Relaxed surfaces of Hf2AlZr (P63/mmc)

Miller indices refer to the conventional cell with roughly a = 3.1 Å, c = 19.4 Å. A slab's termination, or an adsorbate's site, needn't be the most stable one. Unless it was free, the lattice is the bulk crystal's, which may come from another functional.

A (0001) slab (2 Al, 4 Hf and 2 Zr atoms), relaxed in RPBE with the first 4 atoms held:
8
Lattice="3.2021 0 0 -1.601 2.7731 0 0 0 32.2888" pbc="T T F"
Hf 0 1.849 6.317
Al 1.601 0.924 8.644
Hf 0 1.849 11.022
Zr 0 0 13.604
Hf 1.601 0.924 16.189
Al 0 1.849 18.572
Hf 1.601 0.924 20.983
Zr 0 0 23.416

A (0001) slab with H added as an adsorbate (8 Al, 1 H, 16 Hf and 8 Zr atoms), relaxed in RPBE with the first 16 atoms held:
33
Lattice="6.4042 0 0 -3.2021 5.5462 0 0 0 32.2888" pbc="T T F"
Zr 0 0 6.374
Zr 3.202 0 6.374
Zr -1.601 2.773 6.374
Zr 1.601 2.773 6.374
Hf 1.601 0.924 8.807
Hf 4.803 0.924 8.807
Hf 0 3.697 8.807
Hf 3.202 3.697 8.807
Al 0 1.849 11.218
Al 3.202 1.849 11.218
Al -1.601 4.622 11.218
Al 1.601 4.622 11.218
Hf 1.601 0.924 13.604
Hf 4.803 0.924 13.604
Hf 0 3.697 13.604
Hf 3.202 3.697 13.604
Zr 0 0 16.166
Zr 3.202 0.011 16.186
Zr 1.611 2.768 16.186
Zr 4.794 2.768 16.186
Hf 0 1.853 18.747
Hf -1.598 4.62 18.747
Hf 1.598 4.62 18.747
Hf 3.202 1.849 18.829
Al 1.507 0.87 21.122
Al 4.897 0.87 21.122
Al 3.202 3.806 21.122
Al 0 3.697 21.21
Hf 3.202 1.849 23.294
Hf 0 1.77 23.525
Hf -1.669 4.661 23.525
Hf 1.669 4.661 23.525
H 0 0 24.702

A (0001) slab with H added as an adsorbate (8 Al, 1 H, 16 Hf and 8 Zr atoms), relaxed in RPBE with the first 16 atoms held:
33
Lattice="6.4042 0 0 -3.2021 5.5462 0 0 0 32.2888" pbc="T T F"
Zr 0 0 6.374
Zr 3.202 0 6.374
Zr -1.601 2.773 6.374
Zr 1.601 2.773 6.374
Hf 1.601 0.924 8.807
Hf 4.803 0.924 8.807
Hf 0 3.697 8.807
Hf 3.202 3.697 8.807
Al 0 1.849 11.218
Al 3.202 1.849 11.218
Al -1.601 4.622 11.218
Al 1.601 4.622 11.218
Hf 1.601 0.924 13.604
Hf 4.803 0.924 13.604
Hf 0 3.697 13.604
Hf 3.202 3.697 13.604
Zr -1.601 2.773 16.16
Zr 1.601 2.779 16.186
Zr 0.005 5.543 16.186
Zr 3.197 5.543 16.186
Hf -0.006 1.852 18.746
Hf 3.208 1.852 18.746
Hf -1.601 4.615 18.746
Hf 1.601 4.622 18.832
Al 1.601 0.924 21.12
Al 4.803 1.007 21.15
Al -0.072 3.656 21.15
Al 3.274 3.656 21.15
Hf 1.601 4.622 23.374
Hf 0.066 1.811 23.508
Hf 3.136 1.811 23.508
Hf -1.601 4.698 23.508
H 1.601 0.924 24.684

A (0001) slab with H added as an adsorbate (8 Al, 1 H, 16 Hf and 8 Zr atoms), relaxed in RPBE with the first 16 atoms held:
33
Lattice="6.4042 0 0 -3.2021 5.5462 0 0 0 32.2888" pbc="T T F"
Hf 0 1.849 6.317
Hf 3.202 1.849 6.317
Hf -1.601 4.622 6.317
Hf 1.601 4.622 6.317
Al 1.601 0.924 8.644
Al 4.803 0.924 8.644
Al 0 3.697 8.644
Al 3.202 3.697 8.644
Hf 0 1.849 11.022
Hf 3.202 1.849 11.022
Hf -1.601 4.622 11.022
Hf 1.601 4.622 11.022
Zr 0 0 13.604
Zr 3.202 0 13.604
Zr -1.601 2.773 13.604
Zr 1.601 2.773 13.604
Hf 1.603 0.926 16.177
Hf 4.801 0.925 16.177
Hf 0 3.697 16.187
Hf 3.202 3.695 16.177
Al 0 1.842 18.564
Al 3.203 1.85 18.559
Al -1.607 4.625 18.564
Al 1.607 4.626 18.564
Hf 1.617 0.934 20.972
Hf 4.788 0.934 20.972
Hf 0.001 3.698 20.952
Hf 3.203 3.68 20.972
Zr 0.001 0.001 23.361
Zr -1.558 2.798 23.445
Zr 1.559 2.797 23.445
Zr 0 5.497 23.445
H 0 3.698 24.589

A (0001) slab (8 Al, 16 Hf and 8 Zr atoms), relaxed in RPBE with the first 16 atoms held:
32
Lattice="6.4042 0 0 -3.2021 5.5462 0 0 0 32.2888" pbc="T T F"
Zr 0 0 6.374
Zr 3.202 0 6.374
Zr -1.601 2.773 6.374
Zr 1.601 2.773 6.374
Hf 1.601 0.924 8.807
Hf 4.803 0.924 8.807
Hf 0 3.697 8.807
Hf 3.202 3.697 8.807
Al 0 1.849 11.218
Al 3.202 1.849 11.218
Al -1.601 4.622 11.218
Al 1.601 4.622 11.218
Hf 1.601 0.924 13.604
Hf 4.803 0.924 13.604
Hf 0 3.697 13.604
Hf 3.202 3.697 13.604
Zr 0 0 16.181
Zr 3.202 0.003 16.179
Zr 1.604 2.771 16.179
Zr 4.8 2.771 16.179
Hf 3.202 1.849 18.774
Hf 0 1.852 18.764
Hf -1.598 4.62 18.764
Hf 1.598 4.62 18.764
Al 1.586 0.915 21.135
Al 4.818 0.915 21.135
Al 3.202 3.715 21.135
Al 0 3.697 21.166
Hf 3.202 1.849 23.439
Hf 0 1.784 23.481
Hf -1.657 4.654 23.481
Hf 1.657 4.654 23.481
